Relaxed structures from a DFT study of an As dangling bond (backed by two Ga and one Al) near the interface of Al2O3 on As-terminated GaAs(001)

They can include metastable forms and reference structures, such as a clean host or a free molecule. Learned potentials proposed many of the starting structures, and made any amorphous part.

A reaction's end (Al56As56Ga48H5O79, net moment 1 μB), relaxed in r2SCAN:
244
Lattice="11.3358 0 0 0 11.3358 0 -0.0883 -0.3394 31.3893" pbc="T T T"
As 9.937 3.719 0.067
H 8.177 8.044 0.174
As 3.634 3.63 0.309
As 1.084 0.514 0.417
As 7.166 6.928 0.496
As 1.807 7.228 0.477
As 10.226 10.021 0.514
As 4.883 10.175 0.738
As 6.578 0.628 0.919
Ga 0.009 2.52 1.591
Ga 8.688 5.191 1.567
Ga 5.395 2.718 1.758
Ga 2.782 5.382 1.784
Ga 0.061 8.216 1.858
Ga 2.843 11.116 1.914
Ga 5.799 8.269 2.038
Ga 8.596 10.97 2.052
As 7.099 3.959 3.073
As 9.909 6.739 3.139
As 1.377 3.913 3.181
As 4.257 6.789 3.221
As 4.205 1.222 3.339
As 9.981 1.213 3.252
As 1.484 9.605 3.309
As 7.194 9.593 3.484
Ga 8.479 2.571 4.612
Ga 11.315 5.328 4.594
Ga 5.724 5.37 4.588
Ga 2.772 2.606 4.717
Ga 8.601 8.097 4.748
Ga 2.853 8.159 4.707
Ga 0.034 11.07 4.659
Ga 5.659 11.085 4.716
As 1.415 1.128 6.114
As 7.109 1.149 6.079
As 4.278 3.992 6.053
As 9.891 3.963 6.061
As 1.409 6.725 6.053
As 7.097 6.738 6.099
As 4.252 9.62 6.089
As 9.986 9.608 6.079
Ga 11.306 2.532 7.489
Ga 5.668 2.556 7.475
Ga 8.501 5.339 7.522
Ga 2.844 5.362 7.497
Ga 0.038 8.172 7.481
Ga 5.679 8.2 7.485
Ga 2.835 11.032 7.515
Ga 8.523 11.022 7.473
As 4.269 1.127 8.894
As 9.915 1.101 8.912
As 1.412 3.931 8.897
As 7.075 3.933 8.922
As 4.254 6.793 8.904
As 9.93 6.779 8.892
As 1.426 9.583 8.906
As 7.101 9.61 8.894
Ga 2.833 2.518 10.318
Ga 8.487 2.51 10.33
Ga -0.014 5.345 10.307
Ga 5.67 5.376 10.316
Ga 2.834 8.187 10.34
Ga 8.507 8.177 10.312
Ga -0.013 10.98 10.308
Ga 5.692 11.049 10.306
As 1.414 1.058 11.689
As 4.252 3.968 11.715
As 9.864 3.97 11.727
As 1.408 6.734 11.729
As 7.104 6.761 11.746
As 4.262 9.636 11.703
As 9.89 9.582 11.746
As 7.107 1.091 11.767
Ga 11.27 2.466 13.021
Ga 5.703 2.586 13.114
Ga 11.276 8.103 13.122
Ga 5.696 8.236 13.087
Ga 2.818 5.331 13.173
Ga 2.85 11.026 13.151
Ga 8.507 10.993 13.222
Ga 8.464 5.347 13.253
As 1.373 3.784 14.44
As 9.966 1.105 14.544
As 4.273 1.209 14.491
As 4.303 6.83 14.505
As 1.395 9.509 14.462
As 7.048 9.556 14.62
As 7.049 3.905 14.69
As 9.92 6.744 14.675
Ga 11.237 5.045 15.909
Ga 2.838 8.19 15.921
Ga 0.122 10.986 15.903
Ga 5.669 11.145 15.905
Ga 2.807 2.508 15.997
Ga 5.496 5.323 16.024
Ga 8.544 2.438 16.082
Ga 8.544 8.236 16.125
As 1.926 6.075 17.009
As 3.711 10.206 17.149
As 9.586 10.157 17.141
As 1.859 0.618 17.396
As 3.709 4.358 17.441
As 7.046 1.029 17.541
As 10.138 3.591 17.498
As 7.054 6.693 17.497
H 5.948 2.115 17.714
H 1.436 6.304 18.424
Al 8.693 5.199 18.573
Al 10.031 9.82 19.404
Al 4.235 10.238 19.497
O 9.728 6.097 19.678
Al 6.387 7.374 19.716
O 10.895 8.308 19.948
O 5.058 8.71 20.015
O 5.303 0.267 20.077
O 8.172 4.319 20.13
O 8.396 10.105 20.103
O 2.714 1.972 20.247
O 2.228 7.473 20.229
O 2.565 10.289 20.163
Al 7.26 0.103 20.268
Al 1.468 0.551 20.386
O 5.463 3.223 20.392
O 5.119 6.234 20.438
Al 1.186 9.052 20.384
O 0.053 10.632 20.402
O 8.248 1.578 20.54
Al 4.429 1.771 20.551
O 0.247 1.941 20.586
O 0.341 4.61 20.605
Al 3.934 7.528 20.703
Al 7.231 3.043 20.781
O 2.826 4.664 20.789
Al 1.531 5.892 20.772
O 7.735 7.719 20.788
Al 1.519 3.248 20.923
Al 9.875 4.736 20.906
Al 9.585 7.4 20.908
Al 4.577 4.671 21.102
Al 9.974 1.634 21.262
Al 7.859 9.213 21.851
O 9.684 3.243 22.042
O 9.596 8.881 22.135
O 7.191 10.897 22.098
O 9.726 6.033 22.157
O 1.06 9.032 22.16
O 1.756 0.598 22.26
O 4.38 1.674 22.321
O 3.755 7.685 22.439
Al 10.927 10.1 22.367
O 10.125 0.376 22.476
O 1.304 6.345 22.494
O 6.99 2.873 22.558
O 4.829 4.496 22.82
O 1.464 3.426 22.875
O 4.13 10.219 22.924
Al 3.387 0.365 22.997
Al 2.059 7.882 23.013
O 6.663 8.505 23.156
Al 4.922 8.787 23.262
Al 5.425 2.594 23.411
Al 8.551 3.028 23.382
Al 1.33 1.776 23.549
Al 7.488 0.199 23.73
Al 1.284 5.041 23.695
Al 9.508 5.913 23.879
O 8.615 1.521 24.21
O 11.187 10.3 24.171
O 5.99 0.916 24.342
O 8.455 4.484 24.313
O 8.724 7.373 24.436
Al 10.025 0.377 24.503
O 2.727 1.103 24.474
O 8.629 10.384 24.543
O -0.06 1.77 24.574
Al 4.57 5.039 24.551
O 11.067 5.356 24.636
O 2.747 5.595 24.564
O 2.046 8.45 24.67
Al 6.722 7.642 24.804
O 4.93 3.304 24.919
O 4.911 8.224 24.936
O 6.245 5.91 24.976
Al 9.096 8.863 25.33
Al 0.759 9.489 25.385
Al 7.449 4.847 25.767
Al 3.467 8.978 25.814
O 4.225 10.576 25.94
Al 5.589 0.343 25.972
Al 2.829 0.518 26.164
Al -0.05 1.954 26.35
O 7.552 8.477 26.264
O 10.708 8.727 26.281
Al 2.726 6.027 26.366
O 1.884 10.325 26.382
O 10.282 0.476 26.472
O 4.136 5.021 26.465
Al 10.793 5.124 26.481
O 8.894 5.593 26.549
Al 4.704 3.366 26.693
O 4.445 1.502 26.808
O 1.68 1.855 26.765
O 6.961 0.024 26.91
O 10.562 3.439 26.899
O 6.537 3.796 26.921
O 1.13 5.599 26.913
O 3.159 7.668 26.983
Al 7.702 8.398 27.991
Al 11.103 8.685 28.105
Al 10.306 0.282 28.245
Al 8.785 5.613 28.316
O 3.734 3.13 28.405
Al 1.721 2.339 28.502
O 10.513 5.497 28.464
Al 6.918 0.119 28.626
O 7.443 6.744 28.581
O 9.387 8.632 28.598
Al 4.428 1.375 28.707
O 11.164 1.748 28.673
Al 6.802 3.536 28.687
O 1.017 7.608 28.662
O 0.187 10.339 28.678
Al 2.911 7.697 28.793
Al 10.521 3.5 28.908
O 8.479 3.978 28.854
Al 1.003 5.712 28.866
O 5.127 -0.25 28.991
O 2.656 0.875 28.992
O 6.22 1.91 28.965
O 1.026 3.86 29.016
O 8.768 0.02 29.084
O 2.874 5.871 29.053
O 7.073 9.511 29.226
O 5.642 4.828 29.324
O 4.823 7.773 29.288
O 2.94 9.438 29.353
Al 3.874 4.476 29.602
Al 1.754 10.756 29.57
Al 6.036 6.528 29.687
Al 4.743 9.534 29.729
Al 8.771 9.751 29.952
O 0.608 5.9 30.688
H 6.881 0.426 30.851
H 0.092 5.165 31.117

A reaction's end (Al56As56Ga48H5O79, net moment 1 μB), relaxed in r2SCAN:
244
Lattice="11.3358 0 0 0 11.3358 0 -0.0883 -0.3394 31.3893" pbc="T T T"
As 10.09 3.918 0.229
As 3.588 3.607 0.289
As 7.467 7.264 0.346
As 1.064 0.455 0.426
As 1.847 7.281 0.504
As 10.235 10.024 0.525
As 4.871 10.152 0.736
H 11.162 4.837 0.796
As 6.55 0.607 0.932
Ga 8.452 5.384 1.597
Ga 0.018 2.364 1.71
Ga 5.342 2.697 1.754
Ga 2.779 5.367 1.772
Ga 0.041 8.217 1.869
Ga 5.883 8.2 1.916
Ga 2.842 11.081 1.919
Ga 8.557 10.903 2.056
As 7.043 3.95 3.071
As 1.366 3.892 3.192
As 9.895 6.732 3.161
As 4.274 6.791 3.172
As 9.916 1.147 3.295
As 4.183 1.199 3.349
As 1.474 9.588 3.327
As 7.142 9.554 3.485
Ga 8.446 2.579 4.618
Ga 11.293 5.311 4.604
Ga 5.681 5.365 4.585
Ga 2.76 2.588 4.73
Ga 2.866 8.135 4.69
Ga 0.025 11.035 4.688
Ga 5.645 11.063 4.72
Ga 8.581 8.096 4.751
As 1.408 6.71 6.044
As 1.396 1.116 6.125
As 7.088 1.139 6.081
As 9.872 3.948 6.069
As 4.258 3.981 6.063
As 7.077 6.722 6.094
As 4.236 9.602 6.095
As 9.964 9.591 6.098
Ga 5.65 2.544 7.481
Ga 11.287 2.517 7.5
Ga 2.825 5.35 7.505
Ga 8.478 5.329 7.525
Ga 0.03 8.151 7.481
Ga 5.667 8.184 7.488
Ga 2.819 11.014 7.52
Ga 8.506 11.016 7.482
As 4.252 1.113 8.899
As 9.898 1.09 8.924
As 1.394 3.92 8.904
As 7.059 3.92 8.928
As 4.24 6.781 8.909
As 9.916 6.764 8.893
As 1.41 9.567 8.911
As 7.086 9.598 8.898
Ga 2.819 2.506 10.323
Ga 8.471 2.5 10.338
Ga 11.305 5.333 10.313
Ga 5.655 5.366 10.321
Ga 2.821 8.175 10.345
Ga 8.495 8.166 10.314
Ga -0.027 10.966 10.315
Ga 5.677 11.037 10.311
As 1.401 1.046 11.695
As 4.238 3.957 11.719
As 9.85 3.96 11.734
As 1.394 6.723 11.733
As 7.092 6.751 11.75
As 4.249 9.625 11.709
As 7.093 1.08 11.771
As 9.877 9.571 11.752
Ga 11.257 2.456 13.025
Ga 5.69 2.576 13.118
Ga 11.264 8.093 13.127
Ga 5.686 8.227 13.092
Ga 2.805 5.322 13.177
Ga 2.839 11.016 13.156
Ga 8.494 10.984 13.226
Ga 8.452 5.338 13.259
As 1.362 3.775 14.445
As 9.954 1.096 14.549
As 4.262 1.2 14.496
As 4.29 6.82 14.509
As 1.384 9.5 14.468
As 7.037 9.548 14.625
As 7.037 3.896 14.695
As 9.91 6.734 14.68
Ga 11.227 5.036 15.913
Ga 2.828 8.181 15.927
Ga 0.113 10.98 15.906
Ga 5.658 11.137 15.91
Ga 2.797 2.5 16.001
Ga 5.485 5.315 16.028
Ga 8.533 2.43 16.086
Ga 8.536 8.229 16.127
As 1.915 6.067 17.015
As 9.577 10.151 17.142
As 3.7 10.199 17.154
As 1.849 0.612 17.4
As 3.699 4.35 17.446
As 7.035 1.024 17.547
As 10.128 3.583 17.503
As 7.045 6.688 17.497
H 5.936 2.109 17.721
H 1.424 6.295 18.43
Al 8.69 5.2 18.573
Al 10.032 9.825 19.405
Al 4.234 10.242 19.499
O 9.73 6.1 19.673
Al 6.387 7.377 19.716
O 10.897 8.313 19.947
O 5.059 8.714 20.016
O 5.3 0.271 20.08
O 8.171 4.326 20.133
O 8.398 10.112 20.104
O 2.229 7.478 20.226
O 2.566 10.294 20.169
Al 7.261 0.11 20.263
O 2.714 1.975 20.251
Al 1.469 0.555 20.392
O 5.464 3.226 20.394
O 5.12 6.237 20.44
Al 1.186 9.057 20.386
O 0.053 10.637 20.405
O 8.25 1.584 20.538
Al 4.429 1.774 20.556
O 0.248 1.945 20.59
O 0.343 4.614 20.606
Al 3.934 7.532 20.701
Al 7.232 3.048 20.782
O 2.827 4.668 20.793
Al 1.533 5.897 20.77
O 7.738 7.725 20.782
Al 1.52 3.252 20.925
Al 9.876 4.741 20.903
Al 9.586 7.405 20.902
Al 4.579 4.674 21.105
Al 9.975 1.639 21.264
Al 7.863 9.222 21.844
O 9.686 3.249 22.043
O 9.598 8.886 22.133
O 7.192 10.905 22.095
O 9.728 6.039 22.15
O 1.059 9.038 22.162
O 1.757 0.604 22.269
O 4.382 1.682 22.326
O 3.756 7.695 22.436
Al 10.927 10.105 22.371
O 10.127 0.383 22.48
O 1.309 6.353 22.492
O 6.995 2.877 22.558
O 4.831 4.497 22.823
O 1.462 3.429 22.879
O 4.127 10.228 22.931
Al 3.389 0.376 23.007
Al 2.062 7.891 23.013
O 6.667 8.511 23.145
Al 4.927 8.798 23.252
Al 5.433 2.598 23.414
Al 8.554 3.037 23.384
Al 1.329 1.782 23.556
Al 7.491 0.207 23.728
Al 1.292 5.048 23.691
Al 9.511 5.921 23.871
O 8.618 1.529 24.213
O 11.187 10.306 24.176
O 5.992 0.92 24.342
O 8.458 4.495 24.313
O 8.732 7.379 24.436
Al 10.024 0.381 24.509
O 2.73 1.12 24.485
O 8.631 10.394 24.541
O -0.056 1.766 24.59
Al 4.582 5.043 24.552
O 11.071 5.362 24.626
O 2.756 5.6 24.559
O 2.047 8.459 24.671
Al 6.723 7.653 24.797
O 4.965 3.313 24.927
O 4.918 8.239 24.925
O 6.252 5.921 24.975
Al 9.097 8.872 25.328
Al 0.761 9.496 25.39
Al 7.456 4.863 25.772
Al 3.477 8.99 25.805
O 4.232 10.589 25.947
Al 5.597 0.357 25.978
Al 2.835 0.529 26.173
O 7.55 8.492 26.25
O 10.703 8.74 26.283
Al -0.047 1.945 26.364
Al 2.738 6.034 26.359
O 1.887 10.337 26.381
O 10.274 0.481 26.495
O 4.142 5.022 26.46
Al 10.796 5.132 26.462
O 8.915 5.583 26.555
Al 4.723 3.376 26.701
O 4.453 1.516 26.818
O 1.678 1.857 26.792
O 6.975 0.054 26.912
O 10.581 3.447 26.895
O 6.556 3.816 26.939
O 1.137 5.601 26.898
O 3.187 7.671 26.965
Al 7.686 8.372 27.976
Al 11.094 8.697 28.107
Al 10.289 0.282 28.276
Al 8.788 5.615 28.328
O 3.737 3.144 28.413
Al 1.743 2.363 28.524
O 10.521 5.497 28.474
O 7.409 6.709 28.512
Al 6.925 0.114 28.628
O 1.043 7.636 28.607
O 9.373 8.609 28.601
Al 4.439 1.389 28.721
O 11.13 1.768 28.702
Al 6.815 3.551 28.703
O 0.186 10.348 28.686
Al 1.026 5.744 28.825
Al 2.949 7.709 28.772
Al 10.533 3.524 28.859
O 8.515 3.96 28.891
O 5.135 -0.235 28.995
O 2.661 0.888 29.01
O 6.235 1.923 28.98
O 1.023 3.88 29.035
O 2.888 5.881 29.032
O 8.757 -0.012 29.127
O 7.041 9.498 29.193
O 4.832 7.765 29.297
O 2.961 9.449 29.337
O 5.663 4.828 29.362
Al 3.894 4.497 29.611
Al 1.767 10.756 29.56
Al 4.776 9.531 29.721
Al 6.076 6.537 29.757
Al 8.721 9.678 29.987
O 0.65 6.058 30.62
H 6.855 0.417 30.864
H 0.153 5.344 31.061

A reaction's end (Al56As56Ga48H5O79, net moment 1 μB), relaxed in r2SCAN:
244
Lattice="11.3358 0 0 0 11.3358 0 -0.0883 -0.3394 31.3893" pbc="T T T"
As 9.789 3.694 0.012
As 0.855 0.442 0.345
As 3.579 3.595 0.307
As 7.534 7.347 0.323
As 1.803 7.216 0.478
As 10.338 10.048 0.562
As 4.845 10.19 0.737
As 6.558 0.634 0.911
Ga 8.582 5.354 1.514
Ga 5.356 2.728 1.757
Ga 11.131 2.706 1.78
Ga 2.805 5.386 1.776
Ga 0.097 8.19 1.923
Ga 5.918 8.25 1.899
Ga 2.736 11.085 1.863
Ga 8.59 10.997 2.067
H 10.018 4.166 2.162
As 7.055 4.017 3.033
As 1.381 3.975 3.213
As 4.304 6.836 3.15
As 9.875 6.792 3.168
As 4.123 1.217 3.289
As 9.931 1.218 3.318
As 1.472 9.615 3.346
As 7.163 9.62 3.465
Ga 8.419 2.637 4.603
Ga 5.697 5.403 4.567
Ga 11.296 5.388 4.607
Ga 2.761 2.62 4.713
Ga 2.897 8.167 4.683
Ga 0.022 11.081 4.697
Ga 5.619 11.114 4.677
Ga 8.576 8.159 4.755
As 4.259 4.023 6.041
As 9.871 3.996 6.049
As 1.418 6.769 6.047
As 1.402 1.158 6.122
As 7.061 1.186 6.056
As 7.079 6.765 6.085
As 4.249 9.646 6.083
As 9.961 9.642 6.104
Ga 5.643 2.588 7.471
Ga 11.281 2.563 7.485
Ga 2.828 5.388 7.492
Ga 8.484 5.37 7.512
Ga 0.035 8.202 7.482
Ga 5.671 8.222 7.481
Ga 2.825 11.053 7.512
Ga 8.488 11.068 7.466
As 9.891 1.133 8.907
As 4.254 1.152 8.891
As 1.394 3.957 8.89
As 7.061 3.961 8.914
As 4.242 6.817 8.899
As 9.921 6.803 8.883
As 1.417 9.611 8.908
As 7.086 9.639 8.888
Ga 2.816 2.542 10.312
Ga 8.469 2.539 10.329
Ga -0.028 5.368 10.305
Ga 5.657 5.402 10.311
Ga 2.824 8.208 10.338
Ga 8.498 8.204 10.302
Ga 11.305 11.008 10.301
Ga 5.678 11.073 10.305
As 1.399 1.082 11.684
As 4.24 3.99 11.708
As 9.852 3.993 11.725
As 1.397 6.755 11.726
As 7.095 6.786 11.737
As 9.88 9.605 11.74
As 4.251 9.659 11.701
As 7.095 1.113 11.764
Ga 11.256 2.486 13.019
Ga 5.689 2.606 13.11
Ga 11.265 8.124 13.118
Ga 5.689 8.257 13.084
Ga 2.837 11.048 13.146
Ga 2.809 5.351 13.17
Ga 8.451 5.37 13.248
Ga 8.496 11.012 13.218
As 1.366 3.801 14.436
As 9.958 1.12 14.542
As 4.261 1.228 14.488
As 4.298 6.847 14.5
As 1.386 9.529 14.457
As 7.041 9.574 14.62
As 7.039 3.924 14.684
As 9.91 6.763 14.67
Ga 5.662 -0.17 15.901
Ga 11.228 5.062 15.901
Ga 2.832 8.208 15.913
Ga 0.116 11.002 15.904
Ga 2.797 2.525 15.998
Ga 5.489 5.34 16.023
Ga 8.533 2.453 16.076
Ga 8.539 8.252 16.125
As 1.914 6.097 17
As 3.708 10.22 17.145
As 9.585 10.169 17.146
As 1.855 0.629 17.398
As 3.697 4.38 17.438
As 7.038 1.047 17.538
As 10.14 3.595 17.486
As 7.06 6.694 17.497
H 5.94 2.132 17.712
H 1.424 6.334 18.411
Al 8.697 5.192 18.575
Al 10.034 9.811 19.406
Al 4.239 10.226 19.494
O 9.734 6.085 19.682
Al 6.391 7.364 19.719
O 10.897 8.297 19.947
O 5.058 8.696 20.01
O 5.312 0.252 20.08
O 8.18 4.304 20.129
O 8.398 10.091 20.104
O 2.232 7.457 20.229
O 2.569 10.276 20.16
Al 7.266 0.089 20.281
O 2.723 1.957 20.252
Al 1.474 0.537 20.39
O 5.471 3.211 20.395
O 5.127 6.221 20.443
Al 1.189 9.038 20.384
O 0.059 10.619 20.405
O 8.258 1.562 20.543
Al 4.439 1.757 20.556
O 0.255 1.927 20.588
O 0.349 4.595 20.606
Al 3.938 7.513 20.703
Al 7.239 3.028 20.782
O 2.835 4.649 20.796
Al 1.539 5.876 20.777
O 7.739 7.706 20.791
Al 1.527 3.233 20.928
Al 9.881 4.723 20.908
Al 9.59 7.388 20.911
Al 4.586 4.657 21.111
Al 9.983 1.62 21.268
Al 7.864 9.197 21.858
O 9.691 3.229 22.046
O 9.602 8.867 22.137
O 7.199 10.883 22.103
O 9.729 6.018 22.16
O 1.066 9.016 22.161
O 1.765 0.581 22.264
O 4.394 1.656 22.325
O 3.76 7.669 22.439
Al 10.934 10.084 22.372
O 10.14 0.364 22.483
O 1.31 6.329 22.497
O 6.999 2.852 22.559
O 4.839 4.474 22.828
O 1.469 3.407 22.878
O 4.137 10.2 22.923
Al 3.398 0.348 22.997
Al 2.065 7.866 23.014
O 6.669 8.489 23.159
Al 4.927 8.769 23.265
Al 5.438 2.573 23.419
Al 8.558 3.013 23.387
Al 1.341 1.758 23.556
Al 7.5 0.185 23.736
Al 1.291 5.023 23.696
Al 9.509 5.894 23.882
O 8.629 1.506 24.214
O 11.195 10.278 24.176
O 8.452 4.468 24.317
O 6.003 0.897 24.352
O 8.727 7.356 24.437
Al 10.037 0.36 24.511
O 2.744 1.089 24.476
O 8.64 10.369 24.541
O -0.038 1.743 24.594
Al 4.581 5.016 24.56
O 11.072 5.336 24.631
O 2.757 5.572 24.562
O 2.051 8.425 24.674
Al 6.727 7.625 24.81
O 4.955 3.283 24.93
O 4.917 8.204 24.937
O 6.251 5.893 24.987
Al 9.102 8.846 25.326
Al 0.767 9.466 25.389
Al 7.452 4.831 25.783
Al 3.475 8.959 25.82
O 4.249 10.554 25.942
Al 5.611 0.325 25.987
Al 2.854 0.494 26.159
O 7.562 8.475 26.262
O 10.712 8.698 26.28
Al -0.027 1.916 26.375
Al 2.733 6.005 26.361
O 1.907 10.299 26.375
O 10.287 0.444 26.472
O 4.135 4.991 26.47
Al 10.801 5.104 26.473
O 8.915 5.566 26.545
Al 4.717 3.343 26.706
O 4.457 1.478 26.823
O 1.708 1.815 26.785
O 6.989 0.023 26.922
O 10.582 3.415 26.89
O 6.537 3.788 26.949
O 1.14 5.575 26.909
O 3.174 7.64 26.983
Al 7.701 8.36 27.989
Al 11.106 8.633 28.1
Al 10.31 0.242 28.244
Al 8.79 5.6 28.316
O 3.755 3.106 28.424
Al 1.748 2.312 28.52
O 10.524 5.471 28.456
O 7.408 6.696 28.501
Al 6.94 0.082 28.64
O 11.175 1.717 28.642
O 9.397 8.56 28.62
O 0.188 10.292 28.647
Al 4.445 1.348 28.725
Al 6.8 3.529 28.719
O 1.032 7.576 28.661
Al 2.94 7.661 28.793
Al 10.543 3.482 28.861
O 8.486 3.961 28.854
Al 1.014 5.687 28.863
O 5.142 -0.282 28.983
O 6.233 1.889 28.986
O 1.037 3.833 29.015
O 8.796 -0.037 29.117
O 2.661 0.851 29.059
O 2.881 5.842 29.067
O 7.098 9.494 29.221
O 4.832 7.746 29.314
O 2.947 9.409 29.333
O 5.664 4.82 29.401
Al 3.895 4.461 29.622
Al 1.743 10.7 29.558
Al 4.741 9.51 29.734
Al 6.097 6.536 29.762
Al 8.789 9.669 29.973
O 0.595 5.89 30.688
H 6.847 0.451 30.843
H 0.078 5.162 31.108

A reaction's end (Al56As56Ga48H5O79, net moment 1 μB), relaxed in HSE06:
244
Lattice="11.3358 0 0 0 11.3358 0 -0.0883 -0.3394 31.3893" pbc="T T T"
As 9.746 3.624 0.023
As 3.613 3.6 0.322
As 7.563 7.408 0.271
As 0.893 0.429 0.367
As 10.385 10.054 0.564
As 4.876 10.203 0.746
As 2.383 7.661 0.776
As 6.597 0.637 0.892
Ga 8.656 5.415 1.391
Ga 11.267 2.632 1.605
Ga 5.439 2.756 1.745
Ga 2.911 5.452 1.756
Ga 0.279 8.247 1.908
Ga 5.968 8.278 1.9
Ga 2.797 11.094 1.9
Ga 8.651 11.036 2.066
As 7.143 4.081 2.987
As 1.412 4.008 3.123
As 9.995 6.794 3.068
As 4.396 6.865 3.195
As 4.192 1.258 3.279
As 10.01 1.284 3.274
As 1.508 9.704 3.425
As 7.228 9.649 3.45
Ga 8.483 2.682 4.565
Ga 0.016 5.395 4.572
Ga 5.799 5.416 4.586
Ga 2.803 2.677 4.666
Ga 2.952 8.209 4.693
Ga 8.675 8.165 4.686
Ga 5.679 11.143 4.668
Ga 0.05 11.17 4.728
As 7.127 1.225 6.03
As 9.926 4.028 6.037
As 4.312 4.051 6.023
As 1.466 6.784 6.023
As 1.464 1.229 6.124
As 7.175 6.806 6.072
As 4.312 9.683 6.086
As 10.007 9.666 6.083
Ga 8.533 11.091 7.45
Ga -0.003 2.608 7.49
Ga 5.693 2.611 7.453
Ga 2.881 5.415 7.48
Ga 8.548 5.4 7.513
Ga 0.086 8.226 7.462
Ga 5.739 8.252 7.468
Ga 2.877 11.094 7.503
As 4.306 1.184 8.889
As 9.938 1.159 8.895
As 1.446 3.997 8.895
As 7.107 3.988 8.902
As 4.296 6.847 8.883
As 9.978 6.835 8.884
As 1.464 9.641 8.892
As 7.134 9.671 8.888
Ga 2.86 2.569 10.311
Ga 8.51 2.561 10.322
Ga 0.019 5.399 10.312
Ga 5.7 5.424 10.304
Ga 2.869 8.236 10.326
Ga 8.544 8.23 10.299
Ga 0.011 11.031 10.293
Ga 5.719 11.099 10.306
As 1.438 1.106 11.68
As 4.281 4.015 11.709
As 9.89 4.018 11.724
As 1.443 6.786 11.729
As 7.138 6.808 11.732
As 9.919 9.633 11.74
As 4.286 9.685 11.701
As 7.136 1.137 11.766
Ga 11.288 2.504 13.021
Ga 5.724 2.626 13.113
Ga 11.297 8.147 13.119
Ga 5.726 8.278 13.076
Ga 2.866 11.07 13.15
Ga 2.845 5.372 13.174
Ga 8.53 11.032 13.225
Ga 8.484 5.388 13.252
As 1.394 3.823 14.44
As 4.29 1.246 14.494
As 4.337 6.868 14.495
As 1.412 9.551 14.462
As 9.989 1.138 14.553
As 7.068 9.592 14.624
As 7.072 3.939 14.692
As 9.937 6.787 14.677
Ga 5.686 -0.157 15.909
Ga 11.247 5.081 15.905
Ga 2.861 8.22 15.9
Ga 0.134 11.012 15.919
Ga 2.819 2.54 16.002
Ga 5.517 5.356 16.02
Ga 8.557 2.463 16.092
Ga 8.559 8.27 16.138
As 1.951 6.112 16.98
As 3.714 10.238 17.141
As 9.574 10.212 17.155
As 1.884 0.635 17.403
As 3.715 4.407 17.43
As 10.166 3.611 17.498
As 7.072 6.7 17.508
As 7.049 1.061 17.556
H 5.951 2.147 17.72
H 1.495 6.395 18.39
Al 8.694 5.183 18.581
Al 10.006 9.802 19.416
Al 4.21 10.212 19.495
O 9.712 6.074 19.706
Al 6.358 7.349 19.728
O 10.861 8.29 19.953
O 5.017 8.673 20.006
O 5.286 0.236 20.084
O 8.166 4.28 20.125
O 8.368 10.074 20.108
O 2.537 10.251 20.159
Al 7.244 0.075 20.285
O 2.698 1.939 20.271
O 2.194 7.431 20.25
Al 1.452 0.518 20.409
O 5.446 3.192 20.403
Al 1.154 9.02 20.398
O 0.034 10.603 20.42
O 5.092 6.206 20.456
O 8.239 1.543 20.556
Al 4.414 1.738 20.567
O 0.231 1.906 20.602
O 0.324 4.577 20.626
Al 3.903 7.498 20.713
Al 7.22 3.01 20.781
O 2.806 4.627 20.811
Al 1.513 5.852 20.805
O 7.702 7.694 20.804
Al 1.499 3.211 20.946
Al 9.854 4.71 20.922
Al 9.554 7.376 20.926
Al 4.558 4.637 21.116
Al 9.96 1.602 21.28
Al 7.831 9.184 21.865
O 9.662 3.211 22.05
O 9.567 8.852 22.14
O 7.172 10.867 22.106
O 9.694 6.003 22.174
O 1.032 8.995 22.171
O 1.744 0.564 22.277
O 4.369 1.638 22.335
O 3.729 7.659 22.448
Al 10.901 10.062 22.376
O 10.119 0.344 22.492
O 1.279 6.312 22.515
O 6.969 2.832 22.555
O 4.807 4.447 22.834
O 1.431 3.385 22.893
O 4.097 10.185 22.941
Al 3.374 0.337 23.012
Al 2.035 7.85 23.022
O 6.63 8.482 23.171
Al 4.891 8.759 23.283
Al 5.408 2.57 23.417
Al 8.523 2.992 23.382
Al 1.307 1.735 23.564
Al 7.467 0.171 23.737
Al 1.251 5.001 23.706
Al 9.467 5.871 23.896
O 8.6 1.487 24.209
O 11.15 10.241 24.183
O 8.4 4.447 24.303
O 5.974 0.88 24.359
O 8.695 7.343 24.439
Al 10.002 0.333 24.507
O 2.711 1.078 24.484
O 8.605 10.355 24.541
O -0.069 1.705 24.601
Al 4.545 4.997 24.564
O 11.031 5.304 24.638
O 2.722 5.549 24.562
O 2.015 8.402 24.683
Al 6.696 7.616 24.816
O 4.939 3.273 24.935
O 6.208 5.885 24.98
O 4.883 8.198 24.952
Al 9.076 8.834 25.323
Al 0.731 9.443 25.396
Al 7.399 4.809 25.766
Al 3.435 8.948 25.831
Al 5.573 0.315 25.992
O 4.211 10.544 25.952
Al 2.82 0.475 26.162
O 7.54 8.465 26.26
O 10.68 8.682 26.293
Al -0.073 1.878 26.379
Al 2.693 5.991 26.352
O 1.88 10.273 26.372
O 10.248 0.411 26.48
O 4.093 4.977 26.463
Al 10.761 5.062 26.476
O 8.867 5.53 26.511
Al 4.683 3.334 26.711
O 4.415 1.468 26.821
O 1.659 1.78 26.793
O 6.942 0.007 26.933
O 10.538 3.374 26.893
O 1.108 5.544 26.903
O 6.493 3.785 26.951
O 3.127 7.62 26.992
Al 7.679 8.354 27.986
Al 11.071 8.613 28.115
Al 10.266 0.206 28.252
Al 8.74 5.573 28.274
O 3.744 3.106 28.422
O 10.472 5.451 28.398
Al 1.675 2.28 28.519
O 7.378 6.686 28.476
Al 6.901 0.058 28.648
O 9.365 8.548 28.632
Al 4.416 1.346 28.721
O 11.125 1.683 28.654
Al 6.759 3.519 28.716
O 0.988 7.546 28.679
O 0.163 10.271 28.658
O 8.446 3.944 28.832
Al 0.957 5.655 28.837
Al 2.895 7.639 28.806
Al 10.469 3.44 28.874
O 5.102 -0.288 28.998
O 6.199 1.878 28.981
O 0.976 3.802 29.005
O 8.758 -0.075 29.128
O 2.628 0.852 29.06
O 2.812 5.823 29.113
O 7.058 9.475 29.216
O 4.791 7.735 29.312
O 2.908 9.396 29.338
O 5.639 4.827 29.407
Al 1.718 10.698 29.545
Al 3.871 4.454 29.625
Al 6.076 6.543 29.748
Al 4.704 9.496 29.741
Al 8.745 9.632 30.002
O 0.278 5.766 30.623
H 6.873 0.485 30.825
H 11.056 4.99 30.92
H 0.902 5.951 31.355
